Relaxed structures from a DFT study of these cases:
- a 2-atom Ni cluster on monolayer MoSe2
- a single Ni adatom on monolayer MoSe2
- a 3-atom Ni cluster on monolayer MoSe2
- a 4-atom Ni cluster on monolayer MoSe2
- a 5-atom Ni cluster on monolayer MoSe2
- a 6-atom Ni cluster on monolayer MoSe2

They can include metastable forms and reference structures, such as a clean host or a free molecule. Learned potentials proposed many of the starting structures, and made any amorphous part.

A slab (Mo16Ni3Se32, net moment 2 μB), relaxed in r2SCAN+rVV10:
51
Lattice="13.2152 0 0 6.6076 11.4447 0 0 0 21.8" pbc="T T F"
Se 6.544 9.572 1.833
Se 9.975 9.572 1.833
Se 1.652 0.957 1.936
Se 4.967 0.977 1.946
Se 11.552 0.977 1.946
Se 8.259 6.678 1.906
Se 13.227 9.532 1.943
Se 16.507 9.532 1.943
Se 8.259 0.975 1.956
Se 3.306 3.811 1.962
Se 13.213 3.811 1.962
Se 6.617 3.874 2.022
Se 9.902 3.874 2.023
Se 4.998 6.632 1.98
Se 11.521 6.632 1.981
Se 14.867 6.654 1.962
Mo 8.259 8.661 3.392
Mo 6.607 0.001 3.603
Mo 9.912 0 3.603
Mo 1.652 2.851 3.615
Mo 4.939 2.864 3.627
Mo 11.58 2.864 3.627
Mo 3.306 5.701 3.625
Mo 13.213 5.701 3.625
Mo 4.965 8.567 3.575
Mo 11.555 8.567 3.575
Mo 14.867 8.572 3.606
Mo 6.604 11.423 3.572
Mo 9.915 11.423 3.572
Mo 8.259 2.858 3.65
Mo 6.694 5.806 3.663
Mo 9.825 5.806 3.663
Se 1.652 0.918 5.238
Se 6.651 9.45 5.204
Se 9.868 9.451 5.205
Se 13.204 9.529 5.246
Se 16.53 9.529 5.246
Se 4.937 0.925 5.258
Se 8.26 0.919 5.277
Se 11.582 0.925 5.258
Se 3.293 3.801 5.289
Se 6.617 3.781 5.315
Se 9.902 3.781 5.315
Se 13.225 3.801 5.289
Se 4.942 6.711 5.322
Se 11.578 6.711 5.323
Se 14.867 6.673 5.276
Ni 8.26 7.433 5.497
Ni 6.817 5.79 6.325
Ni 9.702 5.789 6.325
Se 8.26 6.777 7.749

A slab (Mo16Ni3Se32), relaxed in PBEsol:
51
Lattice="13.0708 0 0 6.5354 11.3196 0 0 0 21.5617" pbc="T T F"
Se 1.639 0.956 1.921
Se 4.896 0.954 1.92
Se 3.266 3.776 1.945
Se 4.899 6.602 1.946
Se 8.157 6.6 1.92
Se 11.449 6.6 1.92
Se 14.707 6.601 1.945
Se 6.526 9.423 1.92
Se 9.803 9.435 1.915
Se 13.079 9.424 1.919
Se 8.183 0.951 2.004
Se 11.423 0.952 2.004
Se 6.55 3.766 1.967
Se 9.803 3.758 2.004
Se 13.058 3.765 1.968
Se 16.339 9.448 1.968
Mo 3.268 0.004 3.584
Mo 1.639 2.824 3.613
Mo 4.897 2.824 3.609
Mo 8.149 2.841 3.648
Mo 11.457 2.842 3.648
Mo 3.268 5.66 3.613
Mo 6.538 5.667 3.611
Mo 9.803 5.713 3.595
Mo 13.068 5.667 3.611
Mo 4.909 8.488 3.612
Mo 8.166 8.488 3.581
Mo 11.44 8.488 3.58
Mo 14.697 8.488 3.611
Mo 6.581 11.293 3.593
Mo 13.024 11.293 3.594
Mo 16.338 11.296 3.648
Se 9.803 9.431 5.237
Se 1.659 0.932 5.263
Se 4.876 0.935 5.262
Se 8.037 0.867 5.331
Se 11.569 0.867 5.331
Se 3.27 3.77 5.274
Se 9.803 3.926 5.331
Se 4.905 6.604 5.274
Se 8.164 6.632 5.262
Se 11.442 6.632 5.262
Se 14.702 6.605 5.274
Se 6.559 9.416 5.262
Se 13.048 9.415 5.261
Se 6.452 3.821 5.351
Se 13.153 3.822 5.352
Se 16.338 9.337 5.352
Ni 9.803 0.05 6.324
Ni 8.212 2.805 6.324
Ni 11.393 2.804 6.324

A slab (Mo16Ni3Se32), relaxed in rev-vdW-DF2:
51
Lattice="13.2148 0 0 6.6074 11.4444 0 0 0 21.7994" pbc="T T F"
Se 9.911 9.54 1.949
Se 13.221 9.528 1.95
Se 1.659 0.964 1.952
Se 4.949 0.961 1.951
Se 8.273 0.962 2.037
Se 11.548 0.962 2.037
Se 3.301 3.817 1.973
Se 6.622 3.808 1.997
Se 9.911 3.799 2.037
Se 13.202 3.806 1.999
Se 4.954 6.676 1.973
Se 8.249 6.675 1.95
Se 11.573 6.675 1.95
Se 14.869 6.675 1.973
Se 6.601 9.527 1.95
Se 16.519 9.552 1.999
Mo 3.304 0.004 3.627
Mo 4.949 2.855 3.646
Mo 3.304 5.722 3.65
Mo 6.61 5.731 3.648
Mo 13.213 5.731 3.648
Mo 9.911 5.776 3.635
Mo 4.964 8.581 3.65
Mo 8.256 8.582 3.623
Mo 11.566 8.582 3.623
Mo 14.858 8.581 3.648
Mo 6.653 11.418 3.633
Mo 13.169 11.418 3.634
Mo 1.658 2.855 3.651
Mo 8.239 2.873 3.69
Mo 11.584 2.873 3.69
Mo 16.518 11.42 3.69
Se 1.675 0.943 5.312
Se 4.932 0.946 5.311
Se 3.306 3.812 5.32
Se 4.958 6.676 5.321
Se 8.254 6.704 5.311
Se 11.568 6.704 5.311
Se 14.864 6.677 5.32
Se 6.63 9.521 5.311
Se 9.912 9.534 5.288
Se 13.193 9.519 5.31
Se 8.13 0.879 5.385
Se 11.692 0.879 5.385
Se 6.52 3.864 5.397
Se 13.3 3.866 5.398
Se 9.911 3.963 5.386
Se 16.518 9.437 5.398
Ni 9.911 0.043 6.396
Ni 8.296 2.84 6.396
Ni 11.525 2.839 6.396

A slab (Mo16Ni3Se32, net moment 2 μB), relaxed in PBEsol:
51
Lattice="13.0708 0 0 6.5354 11.3196 0 0 0 21.5617" pbc="T T F"
Se 1.648 0.935 1.942
Se 11.441 0.925 1.918
Se 8.153 0.954 1.95
Se 9.794 3.745 1.902
Se 3.283 3.765 1.942
Se 13.084 3.765 1.913
Se 11.457 6.625 1.902
Se 14.722 6.608 1.918
Se 13.054 9.442 1.95
Se 16.342 9.431 1.934
Se 4.889 0.951 1.972
Se 6.524 3.803 1.994
Se 4.926 6.599 1.985
Se 8.149 6.615 2.005
Se 6.551 9.415 1.985
Se 9.772 9.428 1.993
Mo 3.252 0.007 3.638
Mo 6.529 0.004 3.62
Mo 9.802 0.002 3.594
Mo 13.078 0.022 3.601
Mo 1.638 2.828 3.597
Mo 4.888 2.84 3.639
Mo 8.179 2.842 3.618
Mo 11.44 2.821 3.568
Mo 9.872 5.62 3.553
Mo 16.323 5.642 3.6
Mo 13.08 5.662 3.568
Mo 11.431 8.476 3.618
Mo 14.702 8.49 3.594
Mo 17.954 8.5 3.628
Mo 6.522 5.657 3.675
Mo 8.165 8.502 3.675
Se 13.066 3.776 5.234
Se 4.9 0.944 5.292
Se 8.18 0.941 5.27
Se 1.62 0.964 5.285
Se 11.431 0.963 5.252
Se 3.242 3.776 5.285
Se 9.842 3.758 5.254
Se 8.326 6.513 5.279
Se 11.47 6.577 5.254
Se 14.685 6.598 5.252
Se 4.784 6.651 5.34
Se 13.078 9.425 5.27
Se 6.435 9.511 5.34
Se 16.302 9.454 5.272
Se 6.539 3.704 5.374
Se 9.865 9.465 5.374
Ni 6.562 5.786 6.389
Ni 8.075 8.405 6.388
Ni 6.922 7.326 7.992

A slab (Mo16Ni3Se32, net moment 2 μB), relaxed in rev-vdW-DF2:
51
Lattice="13.2148 0 0 6.6074 11.4444 0 0 0 21.7994" pbc="T T F"
Se 11.569 0.936 1.949
Se 9.903 3.788 1.932
Se 13.229 3.807 1.944
Se 11.582 6.696 1.932
Se 14.884 6.68 1.948
Se 1.665 0.944 1.973
Se 4.942 0.962 2.002
Se 8.243 0.964 1.98
Se 3.319 3.807 1.973
Se 6.596 3.842 2.026
Se 4.977 6.672 2.017
Se 8.242 6.686 2.035
Se 6.622 9.521 2.017
Se 9.881 9.532 2.025
Se 13.197 9.546 1.979
Se 16.521 9.535 1.964
Mo 9.91 0.002 3.633
Mo 13.222 0.024 3.643
Mo 1.656 2.859 3.637
Mo 11.566 2.852 3.608
Mo 9.982 5.681 3.593
Mo 13.224 5.724 3.609
Mo 16.501 5.704 3.641
Mo 14.864 8.583 3.633
Mo 3.288 0.007 3.678
Mo 6.601 0.004 3.659
Mo 4.941 2.87 3.68
Mo 8.27 2.872 3.658
Mo 6.595 5.72 3.715
Mo 8.255 8.595 3.715
Mo 11.558 8.568 3.658
Mo 18.151 8.594 3.667
Se 1.639 0.975 5.335
Se 4.955 0.953 5.342
Se 8.269 0.951 5.319
Se 11.555 0.974 5.302
Se 3.278 3.817 5.335
Se 9.95 3.798 5.303
Se 13.21 3.817 5.283
Se 8.414 6.587 5.327
Se 11.597 6.651 5.303
Se 14.846 6.672 5.301
Se 13.222 9.53 5.319
Se 16.481 9.558 5.321
Se 6.611 3.747 5.424
Se 4.84 6.723 5.386
Se 6.508 9.613 5.387
Se 9.972 9.568 5.424
Ni 6.636 5.854 6.466
Ni 8.16 8.495 6.464
Ni 7.028 7.39 8.11

A slab (Mo16Ni4Se32), relaxed in r2SCAN+rVV10:
52
Lattice="13.2152 0 0 6.6076 11.4447 0 0 0 21.8" pbc="T T F"
Se 1.664 0.947 2.011
Se 4.949 0.951 2.025
Se 8.264 0.954 1.998
Se 11.566 0.952 1.985
Se 3.294 3.818 1.968
Se 6.615 3.814 1.963
Se 9.917 3.811 1.978
Se 13.219 3.815 1.987
Se 4.951 6.679 1.97
Se 8.262 6.669 1.963
Se 11.567 6.673 1.999
Se 14.859 6.678 2.003
Se 6.599 9.544 1.967
Se 9.911 9.544 2.025
Se 16.515 9.541 2.002
Se 13.219 9.535 2.06
Mo 1.657 2.868 3.65
Mo 4.954 2.908 3.632
Mo 8.26 2.872 3.64
Mo 11.565 2.859 3.642
Mo 3.312 5.718 3.635
Mo 6.608 5.721 3.622
Mo 9.903 5.715 3.639
Mo 4.966 8.578 3.635
Mo 8.218 8.562 3.63
Mo 6.603 11.436 3.648
Mo 3.292 0.006 3.671
Mo 6.628 0.046 3.66
Mo 9.918 0.01 3.655
Mo 13.21 5.712 3.659
Mo 11.533 8.543 3.661
Mo 14.914 8.556 3.662
Se 11.574 0.964 5.303
Se 3.308 3.83 5.298
Se 6.616 3.841 5.289
Se 9.909 3.817 5.296
Se 13.212 3.799 5.303
Se 4.962 6.671 5.286
Se 8.241 6.656 5.287
Se 6.598 9.528 5.297
Se 13.221 9.535 5.327
Se 1.586 0.991 5.378
Se 8.333 1.008 5.375
Se 4.963 1.093 5.373
Se 11.55 6.585 5.376
Se 14.884 6.575 5.365
Se 9.794 9.462 5.373
Se 16.615 9.577 5.362
Ni 14.892 8.572 6.339
Ni 9.96 11.417 6.346
Ni 6.588 0 6.381
Ni 11.554 8.601 6.382

A slab (Mo16Ni4Se32), relaxed in r2SCAN+rVV10:
52
Lattice="13.2152 0 0 6.6076 11.4447 0 0 0 21.8" pbc="T T F"
Se 8.247 0.962 1.935
Se 13.2 9.529 1.915
Se 16.52 9.522 1.935
Se 4.928 0.955 1.974
Se 11.563 0.954 2.042
Se 6.622 3.819 1.971
Se 9.946 3.8 1.987
Se 4.966 6.686 1.971
Se 8.267 6.68 1.964
Se 11.571 6.652 1.969
Se 14.854 6.651 1.974
Se 6.612 9.574 1.987
Se 9.894 9.556 1.969
Se 1.621 0.979 2.092
Se 3.296 3.81 2.061
Se 13.222 3.776 2.092
Mo 5.027 2.833 3.632
Mo 8.274 2.857 3.619
Mo 6.622 5.73 3.627
Mo 9.911 5.718 3.629
Mo 16.53 5.799 3.632
Mo 8.256 8.586 3.629
Mo 11.565 8.584 3.599
Mo 14.85 8.59 3.587
Mo 18.174 8.598 3.619
Mo 13.212 11.427 3.588
Mo 16.465 11.414 3.602
Mo 11.539 2.832 3.708
Mo 14.851 2.852 3.744
Mo 13.213 5.727 3.665
Mo 9.914 11.44 3.665
Mo 19.786 11.438 3.708
Se 13.212 9.536 5.248
Se 5.004 0.852 5.337
Se 8.216 0.939 5.255
Se 9.895 3.82 5.31
Se 3.393 3.866 5.277
Se 6.715 3.857 5.342
Se 5.046 6.747 5.342
Se 8.275 6.685 5.283
Se 11.534 6.71 5.278
Se 14.804 6.769 5.337
Se 6.604 9.521 5.31
Se 9.926 9.495 5.278
Se 16.484 9.506 5.255
Se 11.322 0.814 5.429
Se 1.826 0.82 5.583
Se 13.187 4.032 5.583
Ni 13.151 1.87 5.712
Ni 4.991 2.841 6.329
Ni 16.519 5.763 6.329
Ni 1.85 2.976 6.479

A slab (Mo16Ni4Se32), relaxed in r2SCAN+rVV10:
52
Lattice="13.2152 0 0 6.6076 11.4447 0 0 0 21.8" pbc="T T F"
Se 4.94 0.936 1.959
Se 11.579 0.936 1.959
Se 1.652 0.963 2.024
Se 8.26 0.954 1.951
Se 3.289 3.823 2.035
Se 6.615 3.837 1.959
Se 9.905 3.837 1.959
Se 13.23 3.824 2.035
Se 4.947 6.671 2.024
Se 8.259 6.681 2.014
Se 11.572 6.671 2.024
Se 14.867 6.659 2.035
Se 6.612 9.535 2.014
Se 9.907 9.535 2.014
Se 13.192 9.532 1.959
Se 16.542 9.532 1.959
Mo 5.008 2.831 3.612
Mo 11.511 2.831 3.612
Mo 8.259 2.867 3.612
Mo 14.867 8.644 3.612
Mo 13.21 11.442 3.611
Mo 16.524 11.442 3.612
Mo 3.311 0.005 3.666
Mo 13.208 0.005 3.666
Mo 1.652 2.838 3.688
Mo 3.323 5.734 3.688
Mo 6.607 5.714 3.666
Mo 9.912 5.714 3.666
Mo 13.195 5.734 3.688
Mo 8.26 8.584 3.675
Mo 11.571 8.587 3.666
Mo 18.163 8.587 3.666
Se 4.989 0.943 5.293
Se 11.53 0.943 5.293
Se 8.259 0.954 5.258
Se 3.431 3.741 5.333
Se 13.088 3.742 5.333
Se 6.634 3.792 5.293
Se 9.885 3.792 5.293
Se 8.259 6.667 5.323
Se 14.867 6.823 5.333
Se 6.6 9.541 5.323
Se 9.919 9.542 5.323
Se 13.222 9.572 5.293
Se 16.512 9.572 5.293
Se 1.652 0.891 5.408
Se 5.01 6.707 5.407
Se 11.509 6.708 5.407
Ni 14.867 2.979 6.422
Ni 13.318 5.663 6.422
Ni 16.415 5.662 6.423
Ni 14.867 4.768 7.909

A slab (Mo16Ni4Se32), relaxed in r2SCAN+rVV10:
52
Lattice="13.2152 0 0 6.6076 11.4447 0 0 0 21.8" pbc="T T F"
Se 1.636 0.935 1.959
Se 8.276 0.935 1.959
Se 4.956 0.954 1.95
Se 11.563 0.963 2.024
Se 3.312 3.838 1.959
Se 6.6 3.838 1.959
Se 9.926 3.823 2.034
Se 13.201 3.823 2.034
Se 4.956 6.681 2.016
Se 8.267 6.671 2.024
Se 11.563 6.659 2.034
Se 14.859 6.671 2.024
Se 6.603 9.534 2.016
Se 9.887 9.532 1.959
Se 13.239 9.532 1.959
Se 16.524 9.534 2.016
Mo 1.705 2.831 3.61
Mo 8.206 2.83 3.61
Mo 4.956 2.867 3.611
Mo 11.564 8.645 3.61
Mo 9.907 11.442 3.611
Mo 13.22 11.442 3.611
Mo 0.006 0.005 3.667
Mo 9.905 0.005 3.667
Mo 11.563 2.838 3.688
Mo 3.303 5.715 3.667
Mo 6.609 5.714 3.667
Mo 9.892 5.734 3.688
Mo 13.235 5.734 3.688
Mo 4.956 8.584 3.677
Mo 8.267 8.587 3.667
Mo 14.86 8.586 3.667
Se 1.686 0.943 5.293
Se 8.225 0.943 5.293
Se 4.956 0.954 5.258
Se 9.783 3.74 5.329
Se 13.344 3.74 5.33
Se 3.331 3.791 5.293
Se 6.581 3.791 5.293
Se 4.956 6.667 5.325
Se 11.563 6.825 5.329
Se 6.615 9.542 5.325
Se 16.511 9.542 5.325
Se 9.919 9.572 5.293
Se 13.208 9.572 5.293
Se 11.563 0.895 5.409
Se 8.209 6.705 5.409
Se 14.918 6.705 5.409
Ni 11.563 2.995 6.425
Ni 10.027 5.655 6.425
Ni 13.099 5.655 6.425
Ni 11.564 4.769 7.93

A slab (Mo16Ni4Se32), relaxed in r2SCAN+rVV10:
52
Lattice="13.2152 0 0 6.6076 11.4447 0 0 0 21.8" pbc="T T F"
Se 4.905 1.014 1.878
Se 8.31 1.014 1.878
Se 3.303 3.814 1.942
Se 9.912 3.815 1.942
Se 11.537 6.603 1.879
Se 14.894 6.602 1.878
Se 6.608 9.538 1.942
Se 9.835 9.551 1.879
Se 16.596 9.551 1.879
Se 1.651 0.954 1.964
Se 11.564 0.954 1.964
Se 6.608 3.822 1.96
Se 13.215 3.814 1.964
Se 4.962 6.673 1.961
Se 8.254 6.673 1.961
Se 13.215 9.537 2.069
Mo 6.607 0.231 3.506
Mo 11.365 8.469 3.507
Mo 15.067 8.467 3.506
Mo 1.662 2.867 3.612
Mo 4.938 2.871 3.606
Mo 8.277 2.872 3.606
Mo 11.553 2.867 3.612
Mo 3.304 5.702 3.606
Mo 6.608 5.722 3.617
Mo 9.911 5.702 3.606
Mo 13.215 5.751 3.599
Mo 4.973 8.594 3.606
Mo 8.242 8.594 3.606
Mo 6.608 11.432 3.612
Mo 9.936 11.43 3.599
Mo 16.494 11.43 3.599
Ni 13.217 9.54 4.468
Se 1.658 0.95 5.252
Se 4.943 0.954 5.292
Se 8.271 0.954 5.292
Se 11.557 0.95 5.252
Se 3.305 3.816 5.279
Se 6.608 3.816 5.263
Se 9.91 3.816 5.279
Se 13.215 3.822 5.252
Se 4.956 6.676 5.263
Se 8.259 6.676 5.263
Se 11.57 6.665 5.293
Se 14.861 6.665 5.293
Se 6.608 9.536 5.279
Se 9.906 9.548 5.293
Se 16.525 9.548 5.293
Ni 11.975 8.822 6.276
Ni 14.454 8.822 6.278
Ni 13.215 10.968 6.279
Se 13.213 9.535 8.057

A slab (Mo16Ni4Se32), relaxed in PBEsol:
52
Lattice="13.0708 0 0 6.5354 11.3196 0 0 0 21.5617" pbc="T T F"
Se 4.874 0.94 1.923
Se 8.159 0.953 1.889
Se 6.554 3.779 1.922
Se 9.844 3.757 1.949
Se 4.916 6.616 1.922
Se 8.177 6.607 1.922
Se 11.442 6.579 1.924
Se 14.688 6.581 1.923
Se 9.785 9.45 1.924
Se 13.056 9.424 1.866
Se 16.342 9.419 1.889
Se 6.541 9.476 1.949
Se 11.443 0.947 2.004
Se 1.599 0.963 2.039
Se 13.07 3.733 2.039
Se 3.255 3.766 2.019
Mo 14.687 8.497 3.545
Mo 13.068 11.301 3.545
Mo 4.982 2.796 3.588
Mo 8.183 2.827 3.581
Mo 6.547 5.666 3.59
Mo 9.802 5.656 3.593
Mo 13.069 5.664 3.623
Mo 16.349 5.746 3.588
Mo 8.165 8.491 3.593
Mo 11.44 8.492 3.559
Mo 17.976 8.503 3.581
Mo 9.805 11.316 3.623
Mo 16.285 11.289 3.563
Mo 13.041 -0.001 3.679
Mo 11.421 2.804 3.679
Mo 14.672 2.811 3.7
Se 8.123 0.93 5.223
Se 3.35 3.821 5.187
Se 11.408 6.639 5.246
Se 9.82 9.39 5.246
Se 13.07 9.432 5.215
Se 16.304 9.399 5.223
Se 4.951 0.839 5.299
Se 6.641 3.816 5.309
Se 9.785 3.779 5.283
Se 8.183 6.611 5.254
Se 4.991 6.673 5.309
Se 14.639 6.699 5.299
Se 6.532 9.415 5.283
Se 11.182 0.796 5.404
Se 1.824 0.8 5.552
Se 13.042 4.01 5.553
Ni 13.008 1.851 5.683
Ni 4.911 2.818 6.305
Ni 16.333 5.674 6.305
Ni 1.855 2.958 6.457

A slab (Mo16Ni4Se32), relaxed in rev-vdW-DF2:
52
Lattice="13.2148 0 0 6.6074 11.4444 0 0 0 21.7994" pbc="T T F"
Se 8.249 0.963 1.919
Se 13.2 9.529 1.896
Se 16.521 9.523 1.918
Se 4.929 0.953 1.955
Se 11.568 0.956 2.033
Se 6.624 3.819 1.955
Se 9.949 3.799 1.977
Se 4.968 6.688 1.955
Se 8.265 6.68 1.95
Se 11.568 6.652 1.952
Se 14.853 6.654 1.955
Se 6.613 9.578 1.977
Se 9.893 9.553 1.952
Se 1.619 0.975 2.074
Se 3.293 3.808 2.054
Se 13.217 3.775 2.074
Mo 5.034 2.827 3.633
Mo 8.274 2.858 3.621
Mo 6.619 5.729 3.629
Mo 9.91 5.718 3.63
Mo 16.529 5.807 3.633
Mo 8.255 8.585 3.63
Mo 11.566 8.585 3.597
Mo 14.849 8.591 3.585
Mo 18.175 8.597 3.621
Mo 13.212 11.425 3.585
Mo 16.465 11.413 3.601
Mo 11.544 2.836 3.717
Mo 14.837 2.844 3.746
Mo 13.212 5.729 3.661
Mo 9.915 11.439 3.661
Mo 19.79 11.44 3.717
Se 5.007 0.848 5.349
Se 8.213 0.94 5.27
Se 9.894 3.821 5.33
Se 3.386 3.862 5.255
Se 8.274 6.684 5.301
Se 11.533 6.712 5.293
Se 14.801 6.773 5.349
Se 6.604 9.519 5.33
Se 9.928 9.493 5.293
Se 13.213 9.536 5.263
Se 16.483 9.505 5.27
Se 6.714 3.858 5.358
Se 5.046 6.747 5.358
Se 11.312 0.809 5.451
Se 1.84 0.808 5.601
Se 13.183 4.051 5.601
Ni 13.153 1.872 5.743
Ni 4.97 2.847 6.377
Ni 16.513 5.742 6.377
Ni 1.87 2.987 6.533

A slab (Mo16Ni4Se32), relaxed in PBEsol:
52
Lattice="13.0708 0 0 6.5354 11.3196 0 0 0 21.5617" pbc="T T F"
Se 4.888 0.93 1.917
Se 8.169 0.943 1.912
Se 11.45 0.93 1.917
Se 6.541 3.791 1.917
Se 9.798 3.791 1.917
Se 13.052 9.428 1.917
Se 16.357 9.428 1.917
Se 1.634 0.953 1.968
Se 3.254 3.781 1.999
Se 13.085 3.781 1.999
Se 4.894 6.599 1.968
Se 8.169 6.606 1.958
Se 11.445 6.599 1.968
Se 14.705 6.587 1.999
Se 6.538 9.431 1.958
Se 9.8 9.431 1.958
Mo 3.273 0.004 3.62
Mo 13.065 0.004 3.62
Mo 1.634 2.796 3.647
Mo 4.953 2.8 3.585
Mo 8.169 2.836 3.577
Mo 11.385 2.8 3.585
Mo 3.297 5.677 3.647
Mo 6.535 5.653 3.62
Mo 9.803 5.653 3.62
Mo 13.041 5.677 3.647
Mo 8.169 8.49 3.625
Mo 11.443 8.493 3.62
Mo 14.705 8.549 3.585
Mo 17.966 8.493 3.62
Mo 13.065 11.316 3.577
Mo 16.344 11.317 3.576
Se 8.169 0.943 5.23
Se 4.93 0.928 5.264
Se 11.408 0.928 5.264
Se 3.387 3.704 5.298
Se 12.951 3.704 5.298
Se 6.563 3.756 5.264
Se 9.776 3.756 5.264
Se 8.169 6.597 5.282
Se 14.705 6.741 5.298
Se 6.53 9.436 5.282
Se 9.809 9.436 5.282
Se 13.072 9.465 5.264
Se 16.337 9.466 5.264
Se 1.634 0.852 5.369
Se 4.981 6.649 5.369
Se 11.358 6.649 5.369
Ni 14.705 2.906 6.371
Ni 13.136 5.622 6.371
Ni 16.273 5.622 6.371
Ni 14.705 4.716 7.789

A slab (Mo16Ni4Se32), relaxed in rev-vdW-DF2:
52
Lattice="13.2148 0 0 6.6074 11.4444 0 0 0 21.7994" pbc="T T F"
Se 4.943 0.939 1.948
Se 11.576 0.939 1.948
Se 8.259 0.954 1.941
Se 6.614 3.834 1.948
Se 9.905 3.834 1.948
Se 13.195 9.533 1.948
Se 16.538 9.533 1.948
Se 1.652 0.962 1.997
Se 3.292 3.822 2.028
Se 13.227 3.822 2.028
Se 4.948 6.672 1.997
Se 8.259 6.681 1.993
Se 11.57 6.672 1.997
Se 14.867 6.662 2.028
Se 6.612 9.534 1.992
Se 9.907 9.535 1.993
Mo 5.01 2.83 3.622
Mo 11.509 2.83 3.622
Mo 8.259 2.866 3.617
Mo 14.867 8.646 3.622
Mo 13.211 11.442 3.617
Mo 16.523 11.442 3.617
Mo 3.307 0.005 3.661
Mo 13.212 0.005 3.661
Mo 1.652 2.825 3.686
Mo 3.335 5.74 3.686
Mo 6.605 5.717 3.661
Mo 9.914 5.717 3.661
Mo 13.183 5.741 3.686
Mo 8.259 8.583 3.669
Mo 11.569 8.584 3.661
Mo 18.165 8.584 3.661
Se 4.985 0.94 5.312
Se 11.534 0.94 5.312
Se 8.259 0.954 5.281
Se 3.423 3.746 5.342
Se 13.096 3.746 5.342
Se 6.634 3.797 5.312
Se 9.884 3.797 5.312
Se 8.259 6.668 5.332
Se 14.867 6.813 5.342
Se 6.601 9.541 5.332
Se 9.918 9.541 5.332
Se 13.217 9.569 5.312
Se 16.516 9.569 5.312
Se 1.652 0.871 5.421
Se 5.027 6.717 5.422
Se 11.491 6.717 5.422
Ni 14.867 2.954 6.452
Ni 13.295 5.676 6.451
Ni 16.438 5.676 6.451
Ni 14.866 4.769 7.909

A slab (Mo16Ni5Se32, net moment 2 μB), relaxed in r2SCAN+rVV10:
53
Lattice="13.2152 0 0 6.6076 11.4447 0 0 0 21.8" pbc="T T F"
Se 1.656 0.96 1.986
Se 4.96 0.96 1.99
Se 8.247 0.97 1.986
Se 11.577 0.966 1.983
Se 3.308 3.827 1.993
Se 6.613 3.818 1.992
Se 9.907 3.816 2
Se 13.21 3.815 1.986
Se 4.965 6.667 2.018
Se 8.256 6.669 1.999
Se 11.557 6.669 1.991
Se 14.856 6.661 2.01
Se 6.626 9.543 1.993
Se 9.913 9.534 1.983
Se 13.198 9.542 1.992
Se 16.519 9.521 2.019
Mo 3.307 0 3.642
Mo 9.909 0.067 3.617
Mo 4.959 2.867 3.649
Mo 14.867 2.869 3.645
Mo 5.026 8.558 3.646
Mo 8.274 8.579 3.649
Mo 11.552 8.572 3.647
Mo 14.793 8.551 3.644
Mo 6.609 0.011 3.655
Mo 13.22 0.011 3.652
Mo 8.257 2.864 3.657
Mo 11.565 2.864 3.651
Mo 3.307 5.714 3.667
Mo 6.618 5.708 3.664
Mo 9.909 5.723 3.657
Mo 13.192 5.706 3.654
Se 16.512 9.541 5.139
Se 1.671 0.969 5.299
Se 4.942 0.968 5.302
Se 3.307 3.793 5.314
Se 6.612 3.805 5.32
Se 9.913 3.816 5.31
Se 13.21 3.805 5.311
Se 8.265 6.676 5.315
Se 11.552 6.672 5.315
Se 9.915 9.539 5.303
Se 8.222 0.98 5.376
Se 11.61 0.98 5.364
Se 4.956 6.604 5.434
Se 14.85 6.588 5.401
Se 6.708 9.595 5.363
Se 13.124 9.587 5.356
Ni 14.888 8.637 6.411
Ni 18.158 8.688 6.388
Ni 16.542 11.282 6.437
Ni 16.528 7.157 7.138
Ni 16.482 9.344 8.012

A slab (Mo16Ni5Se32), relaxed in r2SCAN+rVV10:
53
Lattice="13.2152 0 0 6.6076 11.4447 0 0 0 21.8" pbc="T T F"
Se 1.646 0.957 1.95
Se 8.269 0.942 2.014
Se 11.557 0.933 2.013
Se 4.956 0.965 1.954
Se 3.312 3.83 1.976
Se 6.601 3.825 1.988
Se 9.911 3.815 2.032
Se 13.23 3.831 2.011
Se 4.947 6.682 2
Se 8.247 6.676 1.989
Se 11.579 6.674 2.013
Se 14.861 6.679 2.024
Se 6.598 9.522 1.978
Se 9.901 9.53 1.953
Se 13.233 9.527 1.965
Se 16.514 9.541 2.026
Mo 3.3 0.001 3.602
Mo 1.689 2.846 3.633
Mo 11.605 2.838 3.639
Mo 4.95 2.86 3.637
Mo 8.206 2.852 3.64
Mo 9.893 5.772 3.64
Mo 8.258 8.587 3.638
Mo 11.565 8.626 3.624
Mo 6.639 11.42 3.635
Mo 13.18 11.422 3.624
Mo 3.307 5.716 3.663
Mo 6.601 5.726 3.656
Mo 13.226 5.726 3.671
Mo 4.962 8.583 3.666
Mo 14.852 8.591 3.674
Mo 16.52 11.433 3.673
Se 1.691 0.932 5.28
Se 4.927 0.945 5.274
Se 3.315 3.802 5.304
Se 9.912 3.814 5.261
Se 4.956 6.675 5.315
Se 6.627 9.534 5.305
Se 9.905 9.566 5.276
Se 13.193 9.55 5.305
Se 8.135 0.901 5.366
Se 11.679 0.907 5.383
Se 13.316 3.74 5.381
Se 6.535 3.848 5.369
Se 8.196 6.721 5.37
Se 14.922 6.702 5.39
Se 11.548 6.811 5.364
Se 16.523 9.476 5.392
Ni 9.905 0.069 6.352
Ni 8.301 2.861 6.375
Ni 11.524 2.887 6.413
Ni 9.938 5.685 6.376
Ni 13.15 5.693 6.352
